Relaxed surfaces of Hg3Mo8Se16 (R3m)

Miller indices refer to the conventional cell with roughly a = 6.6 Å, c = 47.9 Å. A slab's termination, or an adsorbate's site, needn't be the most stable one. Unless it was free, the lattice is the bulk crystal's, which may come from another functional.

A (0001) slab (3 Hg, 8 Mo and 16 Se atoms), relaxed in r2SCAN+rVV10 with the first 3 atoms held:
27
Lattice="6.6025 0 0 -3.3012 5.7179 0 0 0 27.2998" pbc="T T F"
Hg 0 1.895 13.655
Hg -1.661 4.771 13.655
Hg 1.661 4.771 13.655
Se 0 0 7.308
Se 3.301 0 7.307
Se -1.651 2.859 7.307
Se 1.651 2.859 7.307
Mo 0 1.908 8.964
Mo 3.301 1.906 8.964
Mo -1.649 4.764 8.964
Mo 1.649 4.764 8.964
Se 0 0 10.62
Se 3.301 0.002 10.628
Se 1.652 2.858 10.628
Se 4.95 2.858 10.628
Se 0 0 16.683
Se 3.301 0.007 16.675
Se 1.657 2.855 16.675
Se 4.946 2.855 16.675
Mo 1.651 0.953 18.34
Mo 4.952 0.953 18.34
Mo 0 3.812 18.326
Mo 3.301 3.812 18.34
Se 0 0 19.998
Se -1.647 2.861 19.994
Se 1.647 2.861 19.994
Se 0 5.714 19.994

A (0001) slab (3 Hg, 8 Mo and 16 Se atoms), relaxed in r2SCAN+rVV10 with the first 8 atoms held:
27
Lattice="6.6025 0 0 -3.3012 5.7179 0 0 0 27.497" pbc="T T F"
Se 1.651 0.953 13.842
Se 4.952 0.953 13.842
Se 0 3.812 13.844
Se 3.301 3.812 13.842
Mo 0 0 15.5
Mo 3.301 0.002 15.501
Mo 1.653 2.858 15.501
Mo 4.95 2.858 15.501
Se 0 0 7.289
Se -1.65 2.859 7.288
Se 1.65 2.859 7.288
Se 0 5.717 7.288
Mo 1.651 0.953 8.946
Mo 4.951 0.953 8.946
Mo 0 3.812 8.946
Mo 3.301 3.811 8.946
Se 0 0 10.605
Se 3.301 0 10.606
Se -1.65 2.859 10.606
Se 1.65 2.859 10.606
Se 1.651 0.953 17.163
Se 4.952 0.953 17.163
Se 0 3.812 17.158
Se 3.301 3.812 17.163
Hg -1.645 2.862 20.184
Hg 1.645 2.862 20.184
Hg 0 5.711 20.184

A (0 1 -1 11) slab (12 Hg, 32 Mo and 64 Se atoms), relaxed in r2SCAN+rVV10 with the first 40 atoms held:
108
Lattice="6.6025 0 0 3.3012 26.3423 0 0 0 28.1608" pbc="T T F"
Se 3.301 17.474 11.663
Se 6.602 17.468 11.659
Mo 6.602 3.393 12.044
Mo 3.301 3.401 12.054
Se 3.301 5.922 12.221
Se 6.602 5.917 12.22
Se 3.301 10.912 12.484
Se 6.602 10.911 12.483
Mo 3.301 13.434 12.648
Mo 6.602 13.432 12.648
Hg 6.602 20.823 12.939
Se 3.301 25.706 13.044
Se 6.602 25.707 13.033
Se 4.953 15.197 13.396
Se 8.252 15.197 13.396
Mo 1.651 1.126 13.785
Mo 4.952 1.126 13.785
Se 1.647 3.646 13.947
Se 4.955 3.646 13.947
Se 1.65 8.636 14.214
Se 4.952 8.636 14.214
Mo 1.649 11.156 14.381
Mo 4.954 11.156 14.381
Hg 4.962 18.561 14.66
Hg 8.243 18.561 14.66
Se 4.946 23.424 14.77
Se 8.259 23.424 14.77
Se 3.301 12.918 15.12
Se 6.602 12.923 15.125
Mo 3.301 25.192 15.516
Mo 6.602 25.185 15.506
Se 3.301 1.366 15.681
Se 6.602 1.372 15.683
Se 3.301 6.36 15.945
Se 6.602 6.361 15.946
Mo 3.301 8.881 16.11
Mo 6.602 8.884 16.11
Hg 3.301 16.272 16.401
Se 3.301 21.156 16.495
Se 6.602 21.155 16.505
Se 6.602 21.916 6.484
Se 3.301 21.754 7.091
Se 4.967 17.895 7.228
Se 8.238 17.895 7.228
Se 3.301 9.868 7.47
Se 6.602 9.866 7.469
Mo 5.341 20.237 7.709
Mo 7.864 20.237 7.709
Se 1.651 6.289 7.799
Se 4.951 6.289 7.799
Mo 3.301 7.962 8.701
Mo 6.602 7.961 8.7
Se 3.301 15.544 8.994
Se 6.602 15.487 8.999
Hg 5.13 25.357 9.064
Hg 8.075 25.357 9.064
Mo 6.602 18.006 9.22
Mo 3.301 18.07 9.199
Hg 3.301 23.05 9.334
Se 3.301 3.935 9.574
Se 6.602 3.936 9.568
Se 4.972 19.825 10.059
Se 8.233 19.825 10.059
Mo 1.65 5.689 10.328
Mo 4.952 5.689 10.328
Se 1.65 8.274 10.556
Se 4.952 8.274 10.556
Se 4.95 13.195 10.745
Se 8.255 13.195 10.745
Mo 4.953 15.719 10.906
Mo 8.252 15.719 10.906
Se 1.653 1.64 11.308
Se 4.949 1.64 11.308
Hg 5.124 22.974 11.481
Hg 8.081 22.974 11.481
Se 1.653 10.647 16.856
Se 4.949 10.647 16.856
Mo 4.949 22.905 17.256
Mo 8.256 22.905 17.256
Se 4.957 25.427 17.417
Se 8.248 25.427 17.417
Se 1.65 4.005 17.616
Se 4.952 4.005 17.616
Mo 1.651 6.59 17.838
Mo 4.952 6.59 17.838
Se 4.936 18.767 18.123
Se 8.269 18.767 18.123
Hg 4.997 14.507 18.191
Hg 8.208 14.507 18.191
Se 3.301 8.348 18.589
Se 6.602 8.35 18.588
Mo 3.301 20.609 18.926
Mo 6.602 20.551 18.966
Se 3.301 23.127 19.166
Se 6.602 23.076 19.169
Mo 3.301 4.323 19.469
Mo 6.602 4.321 19.47
Hg 6.602 12.205 19.589
Se 1.65 5.996 20.367
Se 4.952 5.996 20.367
Mo 4.615 18.39 20.471
Mo 8.59 18.39 20.471
Se 3.301 2.417 20.712
Se 6.602 2.416 20.714
Se 4.931 20.737 20.932
Se 8.274 20.737 20.932
Se 6.602 17.101 21.189
Se 3.301 16.708 21.624

A (0 1 -1 11) slab (12 Hg, 32 Mo and 64 Se atoms), relaxed in r2SCAN+rVV10 with the first 40 atoms held:
108
Lattice="6.6025 0 0 3.3012 26.3423 0 0 0 28.1608" pbc="T T F"
Se 3.301 17.474 11.663
Se 6.602 17.468 11.659
Mo 6.602 3.393 12.044
Mo 3.301 3.401 12.054
Se 3.301 5.922 12.221
Se 6.602 5.917 12.22
Se 3.301 10.912 12.484
Se 6.602 10.911 12.483
Mo 3.301 13.434 12.648
Mo 6.602 13.432 12.648
Hg 6.602 20.823 12.939
Se 3.301 25.706 13.044
Se 6.602 25.707 13.033
Se 4.953 15.197 13.396
Se 8.252 15.197 13.396
Mo 1.651 1.126 13.785
Mo 4.952 1.126 13.785
Se 1.647 3.646 13.947
Se 4.955 3.646 13.947
Se 1.65 8.636 14.214
Se 4.952 8.636 14.214
Mo 1.649 11.156 14.381
Mo 4.954 11.156 14.381
Hg 4.962 18.561 14.66
Hg 8.243 18.561 14.66
Se 4.946 23.424 14.77
Se 8.259 23.424 14.77
Se 3.301 12.918 15.12
Se 6.602 12.923 15.125
Mo 3.301 25.192 15.516
Mo 6.602 25.185 15.506
Se 3.301 1.366 15.681
Se 6.602 1.372 15.683
Se 3.301 6.36 15.945
Se 6.602 6.361 15.946
Mo 3.301 8.881 16.11
Mo 6.602 8.884 16.11
Hg 3.301 16.272 16.401
Se 3.301 21.156 16.495
Se 6.602 21.155 16.505
Se 6.602 21.884 6.447
Se 3.301 21.747 7.101
Se 4.967 17.871 7.224
Se 8.238 17.871 7.224
Se 3.301 9.851 7.465
Se 6.602 9.851 7.465
Mo 5.343 20.215 7.687
Mo 7.862 20.215 7.687
Se 1.651 6.29 7.802
Se 4.952 6.29 7.802
Mo 3.301 7.954 8.705
Mo 6.602 7.953 8.705
Se 3.301 15.535 8.997
Se 6.602 15.48 9.002
Hg 5.147 25.406 9.11
Hg 8.058 25.406 9.11
Mo 6.602 17.997 9.217
Mo 3.301 18.059 9.195
Hg 3.301 23.151 9.284
Se 3.301 3.936 9.574
Se 6.602 3.936 9.568
Se 4.971 19.826 10.04
Se 8.234 19.826 10.04
Mo 1.651 5.688 10.329
Mo 4.952 5.688 10.329
Se 1.65 8.273 10.556
Se 4.952 8.273 10.556
Se 4.95 13.194 10.745
Se 8.255 13.194 10.745
Mo 4.952 15.717 10.908
Mo 8.253 15.717 10.908
Se 1.653 1.641 11.308
Se 4.95 1.641 11.308
Hg 5.115 22.952 11.455
Hg 8.09 22.952 11.455
Se 1.653 10.647 16.856
Se 4.95 10.647 16.856
Mo 4.949 22.906 17.257
Mo 8.256 22.906 17.257
Se 4.957 25.429 17.415
Se 8.248 25.429 17.415
Se 1.651 4.006 17.616
Se 4.952 4.006 17.616
Mo 1.651 6.59 17.836
Mo 4.952 6.59 17.836
Se 4.931 18.777 18.125
Se 8.274 18.777 18.125
Hg 5.015 14.49 18.161
Hg 8.19 14.49 18.161
Se 3.301 8.347 18.589
Se 6.602 8.349 18.588
Mo 3.301 20.61 18.938
Mo 6.602 20.561 18.967
Se 3.301 23.13 19.163
Se 6.602 23.09 19.166
Mo 3.301 4.331 19.465
Mo 6.602 4.331 19.464
Hg 6.602 12.193 19.618
Se 1.65 5.996 20.364
Se 4.952 5.996 20.364
Mo 4.653 18.414 20.483
Mo 8.552 18.414 20.483
Se 3.301 2.436 20.715
Se 6.602 2.436 20.716
Se 6.602 16.879 20.779
Se 4.941 20.76 20.933
Se 8.264 20.76 20.933
Se 3.301 16.873 21.791

A (1 0 -1 10) slab (9 Hg, 24 Mo and 48 Se atoms), relaxed in r2SCAN+rVV10 with the first 27 atoms held:
81
Lattice="6.6025 0 0 0 24.8522 0 0 0 24.5953" pbc="T T F"
Mo 0 7.22 11.011
Mo 3.301 7.221 11.013
Se 0 9.745 10.966
Se 3.301 9.749 10.959
Hg 3.301 14.635 11.08
Se 0 24.552 11.091
Se 3.301 24.552 11.097
Se 1.65 5.426 11.673
Se 4.952 5.426 11.673
Se 1.656 20.229 11.808
Se 4.946 20.229 11.808
Mo 1.651 22.756 11.752
Mo 4.952 22.756 11.752
Mo 1.653 9.415 12.848
Mo 4.95 9.415 12.848
Se 1.649 11.943 12.796
Se 4.953 11.943 12.796
Se 1.654 1.888 12.928
Se 4.949 1.888 12.928
Hg 1.661 16.815 12.904
Hg 4.942 16.815 12.904
Se 0 7.62 13.507
Se 3.301 7.619 13.508
Mo 0 0.097 13.587
Mo 3.301 0.088 13.597
Se 0 22.424 13.634
Se 3.301 22.414 13.636
Se 2.014 16.446 6.877
Se 4.588 16.446 6.877
Se 1.651 1.135 7.171
Se 4.952 1.135 7.171
Se 0 5.291 7.238
Se 3.301 5.291 7.238
Se 3.301 20.085 7.345
Se 0 19.998 7.424
Mo 0 2.878 7.591
Mo 3.301 2.878 7.591
Hg 0 10.506 7.61
Mo 1.761 18.35 8.212
Mo 4.842 18.35 8.212
Se 1.651 7.531 9.117
Se 4.952 7.531 9.117
Mo 1.651 5.005 9.177
Mo 4.952 5.005 9.177
Hg 1.618 12.707 9.281
Hg 4.985 12.707 9.281
Se 1.648 22.318 9.258
Se 4.954 22.318 9.258
Se 0 3.164 9.938
Se 3.301 3.163 9.938
Mo 0 20.534 9.942
Mo 3.301 20.517 9.915
Se 0 17.957 9.986
Se 3.301 17.925 10.09
Se 0 14.241 14.508
Se 3.301 14.192 14.621
Se 0 4.15 14.662
Se 3.301 4.15 14.662
Mo 0 11.647 14.687
Mo 3.301 11.62 14.665
Hg 0 18.69 14.757
Se 1.65 9.842 15.342
Se 4.953 9.842 15.342
Mo 1.65 2.308 15.423
Mo 4.952 2.308 15.423
Se 1.647 24.633 15.487
Se 4.955 24.633 15.487
Hg 1.686 20.804 16.312
Hg 4.916 20.804 16.312
Mo 1.533 13.803 16.391
Mo 5.069 13.803 16.391
Mo 0 4.437 17.009
Mo 3.301 4.437 17.009
Se 3.301 12.159 17.181
Se 0 12.065 17.258
Se 0 2.024 17.363
Se 3.301 2.024 17.362
Se 1.651 6.18 17.429
Se 4.952 6.18 17.429
Se 1.291 15.702 17.73
Se 5.312 15.702 17.73
